Relaxed crystal structures

Cd2Pb2Sb3 (C2/m), relaxed in r2SCAN+rVV10:
{"group": "C2/m", "cell": {"a": 17.216, "b": 4.749, "c": 12.865, "beta": 127.38}, "sites": [["Cd", "4i", 0.0534, 0, 0.2983], ["Cd", "4i", 0.4147, 0, 0.3463], ["Pb", "4i", 0.263, 0, 0.6686], ["Pb", "4i", 0.3761, 0, 0.0304], ["Sb", "4i", 0.0995, 0, 0.1158], ["Sb", "4i", 0.1568, 0, 0.8125], ["Sb", "4i", 0.3731, 0, 0.5342]]}

Ge7Si9 (P1), relaxed in r2SCAN+rVV10:
{"group": "P1", "cell": {"a": 6.763, "b": 10.332, "c": 10.332, "alpha": 98.25, "beta": 102.58, "gamma": 102.58}, "sites": [["Ge", "1a", 0, 0, 0], ["Ge", "1a", 0.001, 0.6251, 0.8746], ["Ge", "1a", 0.0015, 0.3761, 0.1307], ["Ge", "1a", 0.1275, 0.1861, 0.1958], ["Ge", "1a", 0.1287, 0.4345, 0.9384], ["Ge", "1a", 0.1282, 0.8117, 0.0701], ["Ge", "1a", 0.1334, 0.5675, 0.3217], ["Ge", "1a", 0.5026, 0.1239, 0.8799], ["Ge", "1a", 0.5097, 0.2494, 0.2562], ["Ge", "1a", 0.5111, 0.502, 0.0061], ["Ge", "1a", 0.5112, 0.8758, 0.132], ["Ge", "1a", 0.6314, 0.19, 0.6891], ["Ge", "1a", 0.6329, 0.8154, 0.5681], ["Ge", "1a", 0.6347, 0.4424, 0.4463], ["Si", "1a", 0.0036, 0.7542, 0.2597], ["Si", "1a", 0.0052, 0.1255, 0.3852], ["Si", "1a", 0.0077, 0.2476, 0.7504], ["Si", "1a", 0.011, 0.5019, 0.5097], ["Si", "1a", 0.0106, 0.8762, 0.629], ["Si", "1a", 0.1274, 0.062, 0.8124], ["Si", "1a", 0.1315, 0.9402, 0.4439], ["Si", "1a", 0.1318, 0.3141, 0.5676], ["Si", "1a", 0.1336, 0.6905, 0.6903], ["Si", "1a", 0.5019, 0.3783, 0.6311], ["Si", "1a", 0.5023, 0.0011, 0.5021], ["Si", "1a", 0.5031, 0.7501, 0.7552], ["Si", "1a", 0.5089, 0.6282, 0.3796], ["Si", "1a", 0.6256, 0.5641, 0.8144], ["Si", "1a", 0.6259, 0.9346, 0.9397], ["Si", "1a", 0.6286, 0.3118, 0.0671], ["Si", "1a", 0.635, 0.6884, 0.1963], ["Si", "1a", 0.6355, 0.0628, 0.3212]]}
